Relaxed surfaces of BaB2S (P4/nmm)

Miller indices refer to the conventional cell with roughly a = 6.1 Å, c = 12.2 Å. A slab's termination, or an adsorbate's site, needn't be the most stable one. Unless it was free, the lattice is the bulk crystal's, which may come from another functional.

A (001) slab (12 B, 6 Ba and 6 S atoms), relaxed in r2SCAN+rVV10 with the first 14 atoms held:
24
Lattice="6.115 0 0 0 6.115 0 0 0 25.3279" pbc="T T F"
S 4.586 1.529 11.324
S 1.529 4.586 11.324
Ba 1.529 1.529 11.928
Ba 4.586 4.586 12.085
B 4.586 1.529 13.191
B 1.529 4.586 13.191
B 3.677 0.619 14.376
B 5.496 0.619 14.376
B 3.677 2.438 14.376
B 5.496 2.438 14.376
B 0.619 3.677 14.376
B 2.438 3.677 14.376
B 0.619 5.496 14.376
B 2.438 5.496 14.376
Ba 4.586 1.529 8.325
Ba 1.529 4.586 8.325
S 4.586 4.586 8.475
S 1.529 1.529 8.584
B 4.586 1.529 15.579
B 1.529 4.586 15.579
Ba 1.529 1.529 16.64
Ba 4.586 4.586 16.649
S 4.586 1.529 17.456
S 1.529 4.586 17.456

A (201) slab (48 B, 24 Ba and 24 S atoms), relaxed in r2SCAN+rVV10 with the first 40 atoms held:
96
Lattice="6.115 0 0 0 25.2298 0 0 0 27.0911" pbc="T T F"
S 1.529 7.786 11.319
S 4.586 20.401 11.319
B 0.619 4.605 11.462
B 2.438 4.605 11.462
B 3.677 17.22 11.462
B 5.496 17.22 11.462
S 4.586 10.417 11.976
Ba 1.529 10.762 12.062
Ba 4.586 23.377 12.062
S 1.529 23.723 12.149
B 3.677 4.305 12.663
B 5.496 4.305 12.663
B 0.619 16.92 12.663
B 2.438 16.92 12.663
S 4.586 1.123 12.806
S 1.529 13.738 12.806
Ba 1.529 1.71 12.952
Ba 4.586 14.477 12.99
B 4.586 2.935 13.258
B 1.529 15.55 13.258
B 4.586 5.234 13.833
B 1.529 17.849 13.833
Ba 1.529 6.307 14.101
Ba 4.586 19.074 14.139
S 4.586 7.045 14.285
S 1.529 19.66 14.285
B 3.677 3.864 14.428
B 5.496 3.864 14.428
B 0.619 16.479 14.428
B 2.438 16.479 14.428
S 4.586 22.29 14.942
Ba 4.586 10.021 15.029
Ba 1.529 22.636 15.029
S 1.529 10.367 15.115
B 0.619 3.564 15.629
B 2.438 3.564 15.629
B 3.677 16.179 15.629
B 5.496 16.179 15.629
S 1.529 0.382 15.772
S 4.586 12.997 15.772
S 4.586 8.451 7.712
S 1.529 21.085 7.851
B 4.586 6.743 8.209
Ba 1.529 7.893 8.223
B 1.529 19.347 8.237
Ba 4.586 20.492 8.219
B 3.795 5.446 8.849
B 5.377 5.446 8.849
B 0.738 18.034 8.841
B 2.319 18.034 8.841
S 1.529 10.971 8.938
Ba 4.586 11.412 9.049
S 4.586 23.554 8.956
Ba 1.529 24.102 9.078
B 0.642 5.071 9.719
B 2.416 5.071 9.719
B 3.701 17.667 9.714
B 5.471 17.667 9.714
S 1.529 1.871 9.774
S 4.586 14.451 9.831
Ba 4.586 2.747 9.937
Ba 1.529 15.334 9.932
B 1.529 3.67 10.275
B 4.586 16.27 10.289
B 1.529 5.975 10.913
B 4.586 18.584 10.905
Ba 4.586 7.279 11.242
Ba 1.529 19.805 11.234
Ba 1.529 13.505 15.849
Ba 4.586 0.978 15.857
B 1.529 2.2 16.186
B 4.586 14.809 16.178
B 1.529 4.513 16.802
B 4.586 17.114 16.816
Ba 4.586 5.45 17.159
Ba 1.529 18.036 17.154
S 1.529 6.332 17.26
S 4.586 18.913 17.317
B 0.644 3.116 17.378
B 2.414 3.116 17.378
B 3.699 15.713 17.372
B 5.473 15.713 17.372
Ba 1.529 9.371 18.042
Ba 4.586 21.911 18.013
S 1.529 22.459 18.135
B 3.796 2.749 18.25
B 5.377 2.749 18.25
S 4.586 9.812 18.153
B 0.738 15.338 18.242
B 2.32 15.338 18.242
Ba 1.529 0.291 18.872
B 4.586 1.437 18.854
Ba 4.586 12.891 18.868
B 1.529 14.041 18.882
S 4.586 24.928 19.24
S 1.529 12.333 19.379

A (101) slab (24 B, 12 Ba and 12 S atoms), relaxed in r2SCAN+rVV10 with the first 19 atoms held:
48
Lattice="6.115 0 0 0 13.6814 0 0 0 26.2109" pbc="T T F"
Ba 4.586 5.614 11.199
S 1.529 6.155 11.47
S 4.586 13.009 11.476
Ba 1.529 13.55 11.747
B 3.677 2.464 12.027
B 5.496 2.464 12.027
B 4.586 0.998 12.311
S 4.586 8.58 12.681
Ba 1.529 8.898 12.841
B 4.586 3.118 13.37
B 3.677 1.651 13.654
B 5.496 1.651 13.654
Ba 1.529 4.107 13.864
S 4.586 4.788 14.205
S 1.529 11.642 14.212
Ba 4.586 12.323 14.552
B 0.619 1.098 14.762
B 2.438 1.098 14.762
B 1.529 13.313 15.046
S 4.586 7.558 8.09
B 4.586 5.774 8.185
B 3.789 4.383 8.545
B 5.384 4.383 8.545
Ba 1.529 6.894 8.473
S 1.529 0.654 8.762
Ba 4.586 1.55 9.033
B 0.641 3.818 9.339
B 2.417 3.818 9.339
B 1.529 2.32 9.587
S 1.529 9.802 9.915
Ba 4.586 10.144 10.024
B 1.529 4.46 10.695
B 0.622 2.999 10.954
B 2.436 2.999 10.954
Ba 4.586 7.55 15.749
S 1.529 8.032 16.04
B 1.529 1.775 16.098
B 0.637 0.309 16.386
B 2.421 0.309 16.386
Ba 4.586 2.81 16.771
S 1.529 3.437 16.915
B 3.796 13.491 17.21
B 5.377 13.491 17.21
Ba 1.529 11.026 17.282
S 4.586 10.305 17.592
B 4.586 12.087 17.563
S 4.586 5.686 18.194
Ba 1.529 6.02 18.368

A (311) slab (72 B, 36 Ba and 36 S atoms), relaxed in r2SCAN+rVV10:
144
Lattice="13.6814 0 0 -5.4819 17.513 0 0 0 27.1491" pbc="T T F"
S 3.23 15.537 7.944
S 8.245 16.279 7.857
S -0.791 6.885 7.956
Ba 7.324 6.089 8.414
B 11.337 7.479 8.436
Ba -2.864 15.062 8.374
B 1.739 16.262 8.423
Ba 6.219 14.237 8.656
B 8.058 3.359 8.751
Ba 1.984 5.369 8.781
B -1.616 12.088 8.769
B 6.594 0.357 8.929
B 10.666 9.103 8.964
Ba 1.195 13.265 9.099
B 7.247 1.853 9.215
S 4.895 4.249 9.173
Ba 11.102 4.345 9.185
B 9.978 7.712 9.211
B -2.359 10.581 9.236
B 0.376 16.514 9.207
S 8.937 12.887 9.34
S 0.398 3.18 9.633
B 6.539 3.408 9.58
B -3.085 12.137 9.62
S 5.197 11.5 9.721
B 8.672 2.399 10.043
B -0.904 11.154 10.026
Ba 4.178 1.312 10.31
Ba 8.076 10.128 10.283
S 0.797 10.443 10.258
Ba 13.087 0.325 10.361
S 10.343 1.67 10.395
B 7.98 3.953 10.449
B -1.623 12.713 10.446
B 9.33 6.955 10.604
B -0.28 15.721 10.582
Ba 3.503 9.26 10.792
B 7.162 2.468 10.956
S 6.178 7.705 10.996
B -2.375 11.205 10.975
Ba -1.032 8.095 11.12
B -1.077 14.194 11.139
S -3.381 16.566 11.121
Ba 3.082 16.809 11.096
B 8.537 5.423 11.157
S 1.952 6.61 11.469
B 7.846 7.006 11.481
S 5.977 15.38 11.501
B -1.739 15.783 11.498
B 9.978 6.036 11.909
B 0.389 14.786 11.875
S 2.062 13.983 12.089
Ba 5.484 4.896 12.203
S 11.652 5.27 12.191
B 9.293 7.604 12.273
Ba -4.117 13.688 12.258
B -0.278 16.353 12.27
B 6.564 1.821 12.445
B -2.99 10.567 12.459
Ba 0.664 3.943 12.616
Ba 4.817 12.732 12.616
B 8.49 6.084 12.824
B -1.085 14.838 12.822
B 5.748 0.311 13.003
S 3.42 2.682 13.011
B 9.862 9.063 13.013
Ba 0.127 11.708 13.038
Ba 9.658 2.973 13.066
S 7.544 11.419 13.053
B 5.089 1.895 13.368
B 9.214 10.641 13.381
S 13.085 1.323 13.532
S 3.329 10.209 13.617
B 7.201 0.891 13.768
B -2.356 9.637 13.781
S 8.871 0.113 14.096
B 6.552 2.469 14.136
Ba 6.756 8.558 14.083
S -0.687 8.85 14.138
B -3.015 11.221 14.146
Ba -2.875 17.337 14.111
B 7.925 5.448 14.325
B -1.664 14.207 14.327
Ba 2.069 7.589 14.533
Ba 6.116 16.313 14.533
B 5.723 0.965 14.69
B 9.85 9.71 14.704
B 7.121 3.928 14.876
Ba 10.931 6.635 14.946
B -2.471 12.691 14.879
Ba 1.369 15.357 14.891
S 4.763 6.261 14.958
S 8.871 15.062 15.06
B 6.436 5.496 15.24
B -3.138 14.259 15.274
S 4.956 13.665 15.648
B 8.569 4.526 15.668
S 0.781 4.922 15.68
B -1.01 13.261 15.651
Ba 3.765 3.437 16.029
B 7.878 6.109 15.992
S 0.632 12.478 16.028
B -1.671 14.85 16.01
Ba 7.85 12.235 16.054
B 5.108 0.326 16.174
S 10.237 3.827 16.153
B 9.253 9.064 16.193
Ba 12.911 2.271 16.357
B 7.085 4.577 16.545
B -2.468 13.323 16.567
B 8.434 7.578 16.7
B -1.126 16.331 16.703
S 6.071 9.861 16.754
Ba -1.445 10.219 16.839
Ba 3.327 11.206 16.788
S 1.936 1.089 16.891
Ba 8.338 1.404 16.866
B 3.637 0.378 17.123
B 7.742 9.133 17.106
S 11.218 0.031 17.428
S 2.335 8.352 17.516
B 0.336 16.908 17.529
B 9.875 8.124 17.569
S 1.996 16.157 17.809
B 5.092 0.95 17.913
B 6.436 3.819 17.939
B 9.168 9.679 17.934
B -3.124 12.531 17.942
Ba 5.312 7.187 17.965
S -2.162 7.282 17.977
Ba -3.943 15.779 18.05
B 5.748 2.428 18.185
B 9.821 11.174 18.22
Ba 0.75 6.163 18.368
B 8.356 8.172 18.398
B -1.133 16.957 18.38
Ba 4.714 14.807 18.493
B 5.077 4.053 18.713
Ba 9.09 5.443 18.735
B 9.193 12.783 18.726
Ba 0.116 13.983 18.775
S 3.524 4.646 19.193
S 7.703 13.507 19.205
S 2.687 12.765 19.292

A (110) slab (36 B, 18 Ba and 18 S atoms), relaxed in r2SCAN+rVV10:
72
Lattice="8.648 0 0 0 12.2388 0 0 0 28.772" pbc="T T F"
S 0 11.783 7.849
Ba 0 4.037 8.026
Ba 0 8.783 8.067
B 2.103 6.193 8.946
B 6.544 6.193 8.946
Ba 2.072 0.037 9.99
Ba 6.576 0.037 9.99
S 2.103 3.089 9.965
S 6.545 3.089 9.965
B 2.172 4.939 10.084
B 6.476 4.939 10.084
B 3.453 6.159 10.057
B 5.195 6.159 10.057
B 2.174 7.385 10.132
B 6.474 7.385 10.132
B 0.855 6.166 10.19
B 7.793 6.166 10.19
S 2.144 9.236 10.157
S 6.504 9.236 10.157
B 2.182 6.13 11.365
B 6.466 6.13 11.365
S 4.324 0.19 12.113
Ba 4.324 3.679 12.101
S 0 0.186 12.177
Ba 0 3.703 12.221
Ba 4.324 8.468 12.192
Ba 0 8.477 12.284
B 2.177 6.123 13.119
B 6.471 6.123 13.119
Ba 2.193 0 14.386
Ba 6.455 0 14.386
S 2.195 3.058 14.362
S 6.453 3.058 14.362
B 2.172 4.928 14.379
B 6.476 4.928 14.379
B 0.879 6.119 14.386
B 3.456 6.119 14.386
B 5.192 6.119 14.386
B 7.769 6.119 14.386
B 2.172 7.311 14.393
B 6.476 7.311 14.393
S 2.195 9.181 14.41
S 6.453 9.181 14.41
B 2.177 6.116 15.652
B 6.471 6.116 15.652
Ba 0 3.761 16.488
Ba 4.324 3.771 16.58
Ba 0 8.536 16.551
S 0 12.053 16.595
Ba 4.324 8.56 16.671
S 4.324 12.049 16.659
B 2.182 6.109 17.407
B 6.466 6.109 17.407
S 2.144 3.002 18.615
S 6.504 3.002 18.615
B 2.174 4.854 18.64
B 6.474 4.854 18.64
B 0.855 6.073 18.582
B 7.793 6.073 18.582
B 3.453 6.08 18.715
B 5.195 6.08 18.715
B 2.172 7.3 18.688
B 6.476 7.3 18.688
S 2.103 9.149 18.807
S 6.545 9.149 18.807
Ba 2.072 12.202 18.782
Ba 6.576 12.202 18.782
B 2.103 6.046 19.826
B 6.544 6.046 19.826
Ba 0 3.456 20.705
Ba 0 8.202 20.746
S 0 0.455 20.923

A (110) slab (60 B, 30 Ba and 30 S atoms), relaxed in r2SCAN+rVV10:
120
Lattice="8.648 0 0 0 12.2388 0 0 0 37.4199" pbc="T T F"
S 0 11.803 7.813
Ba 0 4.063 8.029
Ba 0 8.802 8.078
B 2.092 6.225 8.959
B 6.556 6.225 8.959
Ba 2.077 0.068 9.943
Ba 6.571 0.068 9.943
S 2.11 3.121 9.962
S 6.538 3.121 9.962
B 2.176 4.967 10.09
B 6.472 4.967 10.09
B 3.452 6.191 10.061
B 5.196 6.191 10.061
B 2.172 7.414 10.146
B 6.476 7.414 10.146
B 0.853 6.192 10.213
B 7.795 6.192 10.213
S 2.138 9.265 10.175
S 6.51 9.265 10.175
B 2.186 6.155 11.377
B 6.462 6.155 11.377
S 0 0.238 12.11
S 4.324 0.235 12.059
Ba 4.324 3.684 12.11
Ba 0 3.719 12.213
Ba 4.324 8.48 12.188
Ba 0 8.498 12.297
B 2.18 6.139 13.129
B 6.468 6.139 13.129
Ba 2.179 0.026 14.33
Ba 6.469 0.026 14.33
S 2.153 3.081 14.371
S 6.495 3.081 14.371
B 2.16 4.948 14.392
B 6.488 4.948 14.392
B 0.878 6.144 14.396
B 3.452 6.125 14.407
B 5.196 6.125 14.407
B 7.77 6.144 14.396
B 2.175 7.323 14.406
B 6.473 7.323 14.406
S 2.206 9.196 14.415
S 6.442 9.196 14.415
B 2.162 6.129 15.682
B 6.486 6.129 15.682
S 4.324 0.3 16.521
Ba 4.324 3.677 16.526
Ba 0 3.827 16.536
S 0 11.974 16.501
Ba 4.324 8.417 16.574
Ba 0 8.578 16.552
B 2.16 6.124 17.427
B 6.488 6.124 17.427
Ba 2.157 0 18.71
Ba 6.491 0 18.71
S 2.158 3.065 18.694
S 6.49 3.065 18.694
B 2.16 4.934 18.705
B 6.488 4.934 18.705
B 0.875 6.119 18.71
B 3.447 6.119 18.71
B 5.201 6.119 18.71
B 7.773 6.119 18.71
B 2.16 7.304 18.715
B 6.488 7.304 18.715
S 2.158 9.173 18.726
S 6.49 9.173 18.726
B 2.16 6.115 19.993
B 6.488 6.115 19.993
Ba 4.324 3.822 20.846
S 0 0.264 20.919
Ba 0 3.661 20.868
Ba 0 8.412 20.884
Ba 4.324 8.562 20.894
S 4.324 11.939 20.899
B 2.162 6.11 21.738
B 6.486 6.11 21.738
S 2.206 3.043 23.005
S 6.442 3.043 23.005
B 2.175 4.916 23.014
B 6.473 4.916 23.014
B 0.878 6.094 23.024
B 3.452 6.114 23.013
B 5.196 6.114 23.013
B 7.77 6.094 23.024
B 2.16 7.291 23.028
B 6.488 7.291 23.028
S 2.153 9.157 23.049
S 6.495 9.157 23.049
Ba 2.179 12.213 23.09
Ba 6.469 12.213 23.09
B 2.18 6.1 24.291
B 6.468 6.1 24.291
Ba 0 3.74 25.123
Ba 4.324 3.759 25.232
Ba 0 8.519 25.207
Ba 4.324 8.555 25.309
S 0 12.001 25.31
S 4.324 12.004 25.361
B 2.186 6.084 26.043
B 6.462 6.084 26.043
S 2.138 2.974 27.245
S 6.51 2.974 27.245
B 0.853 6.046 27.207
B 7.795 6.046 27.207
B 2.172 4.825 27.274
B 6.476 4.825 27.274
B 2.176 7.272 27.33
B 6.472 7.272 27.33
B 3.452 6.048 27.359
B 5.196 6.048 27.359
S 2.11 9.118 27.458
S 6.538 9.118 27.458
Ba 2.077 12.171 27.477
Ba 6.571 12.171 27.477
B 2.092 6.013 28.461
B 6.556 6.013 28.461
Ba 0 3.436 29.342
Ba 0 8.175 29.391
S 0 0.436 29.607

A (100) slab (24 B, 12 Ba and 12 S atoms), relaxed in r2SCAN+rVV10 with the first 14 atoms held:
48
Lattice="6.115 0 0 0 12.2388 0 0 0 27.1205" pbc="T T F"
B 3.677 6.119 11.867
B 5.496 6.119 11.867
B 0.619 6.119 13.105
B 2.438 6.119 13.105
Ba 1.529 0 14.015
S 1.529 3.067 14.015
Ba 4.586 3.829 14.015
B 1.529 4.935 14.015
B 1.529 7.304 14.015
Ba 4.586 8.567 14.015
S 1.529 9.172 14.015
S 4.586 11.882 14.015
B 0.619 6.119 14.925
B 2.438 6.119 14.925
S 1.529 3.286 7.489
S 1.529 8.944 7.506
S 4.586 11.787 7.806
Ba 1.529 12.227 7.791
Ba 4.586 3.975 7.936
Ba 4.586 8.609 7.909
B 1.529 5.015 8.121
B 1.529 7.215 8.111
B 0.544 6.117 8.859
B 2.514 6.117 8.859
B 3.704 6.127 10.067
B 5.469 6.127 10.067
S 1.529 0.331 10.795
S 4.586 3.07 10.887
Ba 1.529 3.733 10.915
Ba 1.529 8.36 10.928
S 4.586 9.172 10.926
Ba 4.586 12.229 10.896
B 4.586 4.935 10.988
B 4.586 7.308 10.992
B 3.665 6.104 16.117
B 5.508 6.104 16.117
S 4.586 3.024 16.995
B 4.586 4.884 16.989
B 4.586 7.287 17.027
S 1.529 0.1 17.124
Ba 1.529 8.606 17.135
S 4.586 9.141 17.106
Ba 4.586 12.186 17.072
Ba 1.529 3.455 17.164
B 3.698 6.069 17.928
B 5.475 6.069 17.928
B 0.759 6.053 18.707
B 2.298 6.053 18.707

A (312) slab (72 B, 36 Ba and 36 S atoms), relaxed in r2SCAN+rVV10 with the first 52 atoms held:
144
Lattice="14.9858 0 0 5.0047 16.5624 0 0 0 26.8632" pbc="T T F"
Ba 12.994 15.733 11.403
Ba 1.248 3.01 11.588
Ba 11.243 11.291 11.588
Ba 9.364 6.772 11.819
Ba 19.487 15.13 11.772
B 7.773 2.426 11.945
B 17.768 10.708 11.945
B 9.483 2.114 12.136
B 4.492 10.395 12.136
B 6.245 7.607 12.335
B 16.241 15.889 12.335
S 10.286 14.101 12.402
S 6.248 1.507 12.507
S 13.728 1.5 12.512
S 8.738 9.781 12.512
S 16.243 9.789 12.507
S 14.695 5.469 12.617
B 8.741 3.681 12.685
B 3.75 11.962 12.685
B 10.494 0.894 12.883
B 5.503 9.175 12.883
B 12.203 0.581 13.075
B 7.213 8.862 13.075
Ba 5.494 4.44 13.247
Ba 15.617 12.798 13.2
Ba 13.738 8.279 13.432
Ba 8.748 16.56 13.432
Ba 11.987 3.837 13.616
Ba 6.868 12.041 13.663
B 5.278 7.696 13.789
B 15.273 15.977 13.789
B 6.988 7.383 13.98
B 16.983 15.664 13.98
S 2.786 2.808 14.246
B 8.741 4.596 14.178
B 18.736 12.877 14.178
S 3.753 6.777 14.351
S 11.233 6.77 14.356
S 6.243 15.051 14.356
S 13.748 15.058 14.351
B 11.236 0.67 14.529
B 6.245 8.951 14.529
S 12.2 10.738 14.461
B 7.998 6.163 14.727
B 17.993 14.445 14.727
B 9.708 5.85 14.918
B 4.718 14.132 14.918
Ba 8.117 1.505 15.044
Ba 2.999 9.709 15.091
Ba 16.233 5.267 15.275
Ba 11.243 13.549 15.275
Ba 9.492 9.107 15.46
Ba 0.923 0.967 7.905
Ba 8.926 4.42 8.171
Ba 3.912 12.588 8.2
S 11.408 15.989 8.271
S 16.463 7.591 8.398
B 7.844 0.322 8.551
B 2.833 8.609 8.613
S 18.787 15.653 8.725
B 6.227 5.272 8.77
S 8.807 7.332 8.845
B 16.242 13.57 8.752
S 14.448 3.139 8.923
B 14.622 16.497 8.913
B 4.692 8.222 8.953
S 9.507 11.489 9.043
B 8.916 1.316 9.162
B 5.519 6.831 9.218
B 3.94 9.577 9.172
B 15.52 15.134 9.206
B 7.23 6.542 9.415
B 17.227 14.843 9.393
Ba 5.49 2.323 9.544
Ba 15.296 10.549 9.543
Ba 13.765 6.03 9.742
Ba 8.993 14.222 9.678
Ba 7.21 9.852 9.808
Ba 11.954 1.506 9.956
S 2.665 0.524 10.239
B 5.233 5.412 10.182
B 15.266 13.709 10.168
B 6.945 5.109 10.407
B 16.982 13.413 10.386
B 8.753 2.354 10.522
S 11.177 4.52 10.526
B 3.775 10.626 10.533
S 6.19 12.831 10.535
S 12.971 8.794 10.569
S 3.694 4.508 10.712
S 13.753 12.828 10.785
B 6.245 6.655 10.904
B 16.282 14.964 10.883
B 7.972 3.903 11.078
B 17.982 12.185 11.069
B 9.707 3.609 11.23
B 4.728 11.89 11.232
Ba 3.063 7.421 11.41
Ba 14.418 0.855 15.453
B 7.774 4.668 15.634
B 17.757 12.95 15.631
B 9.509 4.374 15.785
B 4.504 12.654 15.794
B 11.236 1.622 15.96
B 6.204 9.875 15.98
S 8.733 12.011 16.078
S 13.787 3.769 16.151
S 6.304 3.757 16.337
B 8.728 5.923 16.341
S 16.296 12.009 16.328
B 18.711 14.213 16.33
S 9.515 16.045 16.294
B 10.536 3.168 16.456
B 5.504 11.427 16.477
S 14.816 7.753 16.624
B 12.248 2.865 16.681
B 7.219 11.13 16.696
Ba 5.528 6.771 16.907
Ba 3.716 2.247 17.121
Ba 15.276 14.987 17.056
Ba 13.493 10.618 17.185
Ba 11.991 5.954 17.319
Ba 7.19 14.29 17.32
B 10.251 1.735 17.448
B 5.259 9.996 17.471
B 11.962 1.446 17.645
B 8.565 6.961 17.701
B 6.966 9.706 17.658
B 18.546 15.262 17.691
S 12.979 13.35 17.82
B 12.789 0.055 17.91
S 3.033 5.138 17.94
S 8.674 0.945 18.018
B 7.864 8.343 17.95
B 11.254 3.005 18.093
S 3.698 9.187 18.138
B 6.244 11.269 18.111
B 9.637 7.955 18.312
B 19.653 16.231 18.251
S 1.019 0.686 18.466
S 11.078 8.85 18.592
Ba 8.555 3.857 18.692
Ba 18.574 12.252 18.663
Ba 16.558 7.31 18.959

A (310) slab (72 B, 36 Ba and 36 S atoms), relaxed in r2SCAN+rVV10 with the first 60 atoms held:
144
Lattice="12.2388 0 0 0 19.3374 0 0 0 26.8272" pbc="T T F"
B 6.119 2.717 11.192
B 6.119 12.386 11.192
Ba 0 3.867 11.767
S 3.067 3.867 11.767
B 4.935 3.867 11.767
B 7.304 3.867 11.767
S 9.172 3.867 11.767
Ba 0 13.536 11.767
S 3.067 13.536 11.767
B 4.935 13.536 11.767
B 7.304 13.536 11.767
S 9.172 13.536 11.767
B 6.119 5.018 12.343
B 6.119 14.687 12.343
B 6.119 8.31 12.551
B 6.119 17.979 12.551
S 0.356 0.967 12.734
Ba 3.672 0.967 12.734
Ba 8.41 0.967 12.734
Ba 3.829 10.636 12.734
Ba 8.567 10.636 12.734
S 11.882 10.636 12.734
B 6.119 3.292 12.918
B 6.119 12.961 12.918
B 6.119 6.584 13.126
B 6.119 16.253 13.126
Ba 0 7.735 13.701
S 3.067 7.735 13.701
B 4.935 7.735 13.701
B 7.304 7.735 13.701
S 9.172 7.735 13.701
Ba 0 17.404 13.701
S 3.067 17.404 13.701
B 4.935 17.404 13.701
B 7.304 17.404 13.701
S 9.172 17.404 13.701
B 6.119 8.885 14.276
B 6.119 18.554 14.276
B 6.119 2.509 14.484
B 6.119 12.178 14.484
Ba 3.829 4.834 14.668
Ba 8.567 4.834 14.668
S 11.882 4.834 14.668
S 0.356 14.503 14.668
Ba 3.672 14.503 14.668
Ba 8.41 14.503 14.668
B 6.119 7.16 14.852
B 6.119 16.828 14.852
B 6.119 0.783 15.06
B 6.119 10.452 15.06
Ba 0 1.934 15.635
S 3.067 1.934 15.635
B 4.935 1.934 15.635
B 7.304 1.934 15.635
S 9.172 1.934 15.635
Ba 0 11.602 15.635
S 3.067 11.602 15.635
B 4.935 11.602 15.635
B 7.304 11.602 15.635
S 9.172 11.602 15.635
S 8.66 5.665 7.419
S 3.579 15.334 7.419
S 3.43 5.591 7.451
S 8.809 15.26 7.451
Ba 0.056 5.567 7.755
Ba 12.183 15.236 7.755
B 6.971 5.869 7.948
B 5.268 15.538 7.948
B 5.136 5.853 7.98
B 7.103 15.521 7.98
S 11.79 2.935 8.728
B 6.042 7.053 8.693
S 0.448 12.603 8.728
B 6.196 16.722 8.693
B 6.186 0.621 8.805
Ba 4.073 2.804 8.785
Ba 8.526 2.801 8.82
B 6.053 10.29 8.805
Ba 3.713 12.47 8.82
Ba 8.166 12.473 8.785
B 6.071 5.332 9.262
B 6.07 8.593 9.304
B 6.167 15 9.262
B 6.169 18.262 9.304
S 3.089 0.059 9.769
S 9.15 9.728 9.769
B 4.955 0.027 9.857
B 7.363 0.026 9.901
S 9.229 0.026 9.905
Ba 0.043 0.135 9.871
S 3.01 9.695 9.905
B 4.876 9.695 9.901
B 7.284 9.696 9.857
Ba 12.195 9.804 9.871
S 0.117 6.754 10.444
S 12.122 16.422 10.444
B 6.144 1.166 10.492
B 6.095 10.834 10.492
B 6.121 4.448 10.654
Ba 3.636 6.791 10.662
Ba 8.475 6.81 10.653
B 6.118 14.117 10.654
Ba 3.764 16.478 10.653
Ba 8.603 16.459 10.662
B 6.109 9.137 11.034
B 6.13 18.805 11.034
B 6.122 3.09 16.182
B 6.117 12.759 16.182
B 6.122 6.336 16.387
B 6.117 16.005 16.387
S 0.29 8.644 16.547
S 11.949 18.313 16.547
Ba 8.494 8.646 16.624
Ba 3.534 8.655 16.635
Ba 3.745 18.315 16.624
Ba 8.704 18.324 16.635
B 6.113 1.361 16.78
B 6.125 11.03 16.78
B 6.107 4.633 16.908
B 6.132 14.302 16.908
S 3.032 5.764 17.494
B 4.878 5.782 17.516
B 7.316 5.791 17.544
S 9.206 15.433 17.494
B 4.923 15.46 17.544
B 7.361 15.451 17.516
S 9.166 5.738 17.614
Ba 12.215 5.779 17.594
Ba 0.024 15.448 17.594
S 3.073 15.407 17.614
B 6.169 0.334 18.055
B 6.083 6.915 18.125
B 6.07 10.003 18.055
B 6.156 16.584 18.125
S 0.51 2.974 18.512
Ba 3.459 2.989 18.545
Ba 8.227 2.969 18.5
B 6.067 8.528 18.456
Ba 4.012 12.637 18.5
S 11.728 12.643 18.512
Ba 8.78 12.658 18.545
B 6.172 18.196 18.456
B 6.075 5.222 18.573
B 6.164 14.891 18.573

A (210) slab (48 B, 24 Ba and 24 S atoms), relaxed in r2SCAN+rVV10 with the first 36 atoms held:
96
Lattice="12.2388 0 0 0 13.6736 0 0 0 26.5919" pbc="T T F"
B 6.119 3.565 11.595
B 6.119 0.277 11.855
Ba 0 4.786 12.002
S 3.067 4.786 12.002
B 4.935 4.786 12.002
B 7.304 4.786 12.002
S 9.172 4.786 12.002
Ba 3.829 11.623 12.002
Ba 8.567 11.623 12.002
S 11.882 11.623 12.002
B 6.119 9.295 12.149
B 6.119 6.006 12.409
B 6.119 7.668 12.963
B 6.119 4.379 13.222
S 0.356 2.051 13.369
Ba 3.672 2.051 13.369
Ba 8.41 2.051 13.369
Ba 0 8.888 13.369
S 3.067 8.888 13.369
B 4.935 8.888 13.369
B 7.304 8.888 13.369
S 9.172 8.888 13.369
B 6.119 13.397 13.517
B 6.119 10.108 13.776
B 6.119 11.77 14.33
B 6.119 8.481 14.59
Ba 3.829 6.153 14.737
Ba 8.567 6.153 14.737
S 11.882 6.153 14.737
Ba 0 12.99 14.737
S 3.067 12.99 14.737
B 4.935 12.99 14.737
B 7.304 12.99 14.737
S 9.172 12.99 14.737
B 6.119 3.825 14.884
B 6.119 0.537 15.144
S 8.659 5.996 7.423
S 3.437 5.906 7.471
Ba 0 5.957 7.808
S 0.615 12.962 7.813
B 6.974 6.252 7.944
Ba 3.597 12.836 7.914
Ba 8.09 12.882 7.901
B 5.138 6.233 7.979
B 6.047 10.746 8.17
B 6.045 7.525 8.515
B 6.074 9.133 8.901
S 11.677 3.539 9.174
S 9.142 10.332 9.189
Ba 4.041 3.398 9.253
Ba 8.505 3.428 9.282
B 6.075 5.899 9.319
B 4.881 10.299 9.344
B 7.282 10.305 9.297
Ba 12.202 10.449 9.253
B 6.114 1.093 9.403
S 3.021 10.278 9.36
B 6.087 11.514 9.781
S 0.147 7.478 10.317
B 6.103 13.159 10.259
Ba 0.003 0.743 10.428
S 9.164 0.654 10.52
Ba 3.622 7.529 10.499
Ba 8.48 7.571 10.491
B 6.114 9.902 10.541
S 3.072 0.728 10.569
B 4.94 0.708 10.633
B 7.297 0.689 10.623
B 6.122 5.209 10.823
B 6.128 1.91 11.042
B 6.134 2.181 15.632
S 9.205 3.405 16.02
B 6.124 12.602 15.954
Ba 0.019 3.307 16.089
S 3.066 3.372 16.132
B 4.916 3.426 16.089
B 7.357 3.427 16.06
S 0.244 10.197 16.092
Ba 8.499 10.243 16.134
B 6.108 7.881 16.245
Ba 3.55 10.201 16.16
B 6.142 4.617 16.485
B 6.129 6.244 16.982
B 6.155 3.008 17.18
S 11.72 0.738 17.45
Ba 3.995 0.759 17.424
S 2.985 7.433 17.406
B 4.804 7.479 17.38
B 7.399 7.525 17.393
Ba 12.209 7.63 17.365
B 6.068 11.819 17.385
Ba 8.748 0.798 17.453
S 9.214 7.565 17.452
B 6.071 8.787 17.814
B 6.061 10.41 17.951
B 6.099 7.227 18.318
